Relaxed structures: F-43m CdS(110) on Pbcn Rh2S3(100)

3 cells of CdS(110) on 2 of Rh2S3(100), with [001] along [010]; the film is strained by +2.2% and −1.2% in the plane and −0.9% along its normal. The learned potential PET-MAD placed the film on the substrate, for up to three pairs of terminations. DFT then relaxed up to 6 Å on each side of the interface, with the rest of the substrate held and the rest of the film rigid, and the same atoms of each slab alone.

The interface (33 Cd, 48 Rh and 105 S atoms), relaxed in r2SCAN+rVV10:
186
Lattice="5.9894 0 0 0 12.2892 0 0 0 60.48" pbc="T T F"
S 3.631 0.635 7.154
S 2.353 3.712 7.152
S 3.631 6.779 7.154
S 2.353 9.856 7.152
Rh 4.384 2.778 7.672
Rh 1.596 5.851 7.672
Rh 4.384 8.923 7.672
Rh 1.596 11.995 7.672
S 0.33 1.489 8.39
S 5.654 4.557 8.389
S 0.33 7.633 8.39
S 5.654 10.701 8.389
Rh 4.485 0.188 9.356
Rh 1.502 3.262 9.359
Rh 4.485 6.332 9.356
Rh 1.502 9.406 9.359
S 3.618 2.393 9.781
S 2.368 5.468 9.78
S 3.618 8.537 9.781
S 2.368 11.613 9.78
S 0.655 2.417 11.385
S 5.334 5.49 11.385
S 0.655 8.561 11.385
S 5.334 11.634 11.385
Rh 1.482 0.196 11.766
Rh 4.507 3.269 11.768
Rh 1.482 6.341 11.766
Rh 4.507 9.413 11.768
S 3.283 1.536 12.677
S 2.706 4.608 12.677
S 3.283 7.681 12.677
S 2.706 10.753 12.677
Rh 1.489 2.872 13.582
Rh 4.5 5.944 13.582
Rh 1.489 9.016 13.582
Rh 4.5 12.088 13.582
S 0.654 0.655 13.964
S 5.335 3.727 13.964
S 0.654 6.799 13.964
S 5.335 9.871 13.964
S 3.648 0.655 15.632
S 2.341 3.727 15.632
S 3.648 6.799 15.632
S 2.341 9.871 15.632
Rh 4.484 2.872 16.014
Rh 1.505 5.944 16.014
Rh 4.484 9.016 16.014
Rh 1.505 12.088 16.014
S 0.288 1.536 16.919
S 5.701 4.608 16.919
S 0.288 7.681 16.919
S 5.701 10.753 16.919
Rh 4.484 0.201 17.825
Rh 1.505 3.273 17.825
Rh 4.484 6.345 17.825
Rh 1.505 9.418 17.825
S 3.648 2.418 18.207
S 2.341 5.49 18.207
S 3.648 8.562 18.207
S 2.341 11.635 18.207
S 0.654 2.418 19.875
S 5.335 5.49 19.875
S 0.654 8.562 19.875
S 5.335 11.635 19.875
Rh 1.489 0.201 20.256
Rh 4.5 3.273 20.256
Rh 1.489 6.345 20.256
Rh 4.5 9.418 20.256
S 3.283 1.536 21.162
S 2.706 4.608 21.162
S 3.283 7.681 21.162
S 2.706 10.753 21.162
Rh 1.489 2.872 22.068
Rh 4.5 5.944 22.068
Rh 1.489 9.016 22.068
Rh 4.5 12.088 22.068
S 0.654 0.655 22.45
S 5.335 3.727 22.45
S 0.654 6.799 22.45
S 5.335 9.871 22.45
S 3.648 0.655 24.117
S 2.341 3.727 24.117
S 3.648 6.799 24.117
S 2.341 9.871 24.117
Rh 4.484 2.872 24.499
Rh 1.505 5.944 24.499
Rh 4.484 9.016 24.499
Rh 1.505 12.088 24.499
S 0.288 1.536 25.405
S 5.701 4.608 25.405
S 0.288 7.681 25.405
S 5.701 10.753 25.405
Rh 4.485 0.205 26.311
Rh 1.512 3.269 26.322
Rh 4.473 6.331 26.313
Rh 1.519 9.433 26.307
S 3.657 2.414 26.725
S 2.346 5.47 26.698
S 3.642 8.553 26.666
S 2.349 11.645 26.695
S 0.642 8.525 28.248
S 5.342 11.642 28.347
S 0.669 2.42 28.381
S 5.333 5.458 28.372
Rh 1.502 0.187 28.737
Rh 1.497 6.332 28.707
Rh 4.522 9.391 28.658
Rh 4.524 3.253 28.779
S 3.308 7.649 29.605
S 2.673 10.665 29.607
S 3.312 1.46 29.719
S 2.723 4.584 29.689
Rh 1.425 8.906 30.378
Rh 1.539 2.817 30.509
Rh 4.515 5.936 30.528
Rh 4.483 11.88 30.526
S 0.582 0.626 30.917
S 0.623 6.795 30.932
S 5.351 9.75 30.891
S 5.394 3.756 31.015
S 3.692 6.709 32.742
S 2.612 2.953 32.805
Cd 1.622 5.258 32.819
Cd 2.764 9.043 32.824
S 3.604 11.421 32.792
Cd 1.704 0.639 33.214
Cd 4.652 3.022 34.319
S 0.657 9.095 34.543
S 0.255 4.939 34.879
Cd 5.062 7.123 34.853
Cd 5.059 11.05 34.858
S 0.13 1.011 35.045
S 3.457 2.973 36.697
Cd 1.955 0.981 36.834
Cd 1.924 4.947 36.793
S 3.385 7.065 36.759
Cd 1.875 9.095 36.785
S 3.372 11.132 36.766
S 0.384 0.908 38.817
Cd 4.876 2.956 38.817
S 0.384 5.004 38.817
Cd 4.876 7.053 38.817
S 0.384 9.101 38.817
Cd 4.876 11.149 38.817
Cd 1.881 0.908 40.872
S 3.379 2.956 40.872
Cd 1.881 5.004 40.872
S 3.379 7.053 40.872
Cd 1.881 9.101 40.872
S 3.379 11.149 40.872
S 0.384 0.908 42.926
Cd 4.876 2.956 42.926
S 0.384 5.004 42.926
Cd 4.876 7.053 42.926
S 0.384 9.101 42.926
Cd 4.876 11.149 42.926
Cd 1.881 0.908 44.98
S 3.379 2.956 44.98
Cd 1.881 5.004 44.98
S 3.379 7.053 44.98
Cd 1.881 9.101 44.98
S 3.379 11.149 44.98
S 0.384 0.908 47.035
Cd 4.876 2.956 47.035
S 0.384 5.004 47.035
Cd 4.876 7.053 47.035
S 0.384 9.101 47.035
Cd 4.876 11.149 47.035
Cd 1.927 0.921 49.025
Cd 1.927 5.018 49.025
Cd 1.927 9.114 49.025
S 3.424 2.97 49.119
S 3.424 7.067 49.119
S 3.424 11.163 49.119
S 0.405 0.935 51.074
S 0.405 5.032 51.074
S 0.405 9.128 51.074
Cd 4.904 2.983 51.25
Cd 4.904 7.08 51.25
Cd 4.904 11.176 51.25
Cd 2.317 0.939 52.657
Cd 2.317 5.036 52.657
Cd 2.317 9.132 52.657
S 3.497 2.986 53.32
S 3.497 7.083 53.32
S 3.497 11.179 53.32

The strained slab of F-43m CdS(110) alone (33 Cd and 33 S atoms), relaxed in r2SCAN+rVV10:
66
Lattice="5.9894 0 0 0 12.2892 0 0 0 34.56" pbc="T T F"
S 3.506 2.945 6.887
S 3.507 7.042 6.887
S 3.506 11.138 6.887
Cd 2.327 0.898 7.549
Cd 2.327 4.994 7.549
Cd 2.327 9.091 7.55
Cd 4.914 2.942 8.956
Cd 4.914 7.038 8.956
Cd 4.914 11.135 8.956
S 0.415 0.894 9.133
S 0.415 4.99 9.133
S 0.415 9.087 9.133
S 3.434 2.929 11.088
S 3.434 7.025 11.088
S 3.434 11.122 11.088
Cd 1.937 0.88 11.18
Cd 1.937 4.976 11.18
Cd 1.937 9.073 11.18
S 0.395 0.867 13.171
Cd 4.886 2.915 13.171
S 0.395 4.963 13.171
Cd 4.886 7.011 13.171
S 0.395 9.059 13.171
Cd 4.886 11.107 13.171
Cd 1.892 0.867 15.225
S 3.389 2.915 15.225
Cd 1.892 4.963 15.225
S 3.389 7.011 15.225
Cd 1.892 9.059 15.225
S 3.389 11.107 15.225
S 0.395 0.867 17.28
Cd 4.886 2.915 17.28
S 0.395 4.963 17.28
Cd 4.886 7.011 17.28
S 0.395 9.059 17.28
Cd 4.886 11.107 17.28
Cd 1.892 0.867 19.334
S 3.389 2.915 19.334
Cd 1.892 4.963 19.334
S 3.389 7.011 19.334
Cd 1.892 9.059 19.334
S 3.389 11.107 19.334
S 0.395 0.867 21.389
Cd 4.886 2.915 21.389
S 0.395 4.963 21.389
Cd 4.886 7.011 21.389
S 0.395 9.059 21.389
Cd 4.886 11.107 21.389
Cd 1.937 0.88 23.378
Cd 1.937 4.976 23.378
Cd 1.937 9.072 23.378
S 3.434 2.929 23.472
S 3.434 7.025 23.472
S 3.434 11.122 23.472
S 0.415 0.894 25.427
S 0.415 4.99 25.427
S 0.415 9.087 25.427
Cd 4.914 2.942 25.604
Cd 4.914 7.038 25.604
Cd 4.914 11.135 25.604
Cd 2.328 0.898 27.011
Cd 2.328 4.994 27.011
Cd 2.328 9.091 27.011
S 3.507 2.945 27.673
S 3.507 7.042 27.673
S 3.507 11.138 27.673
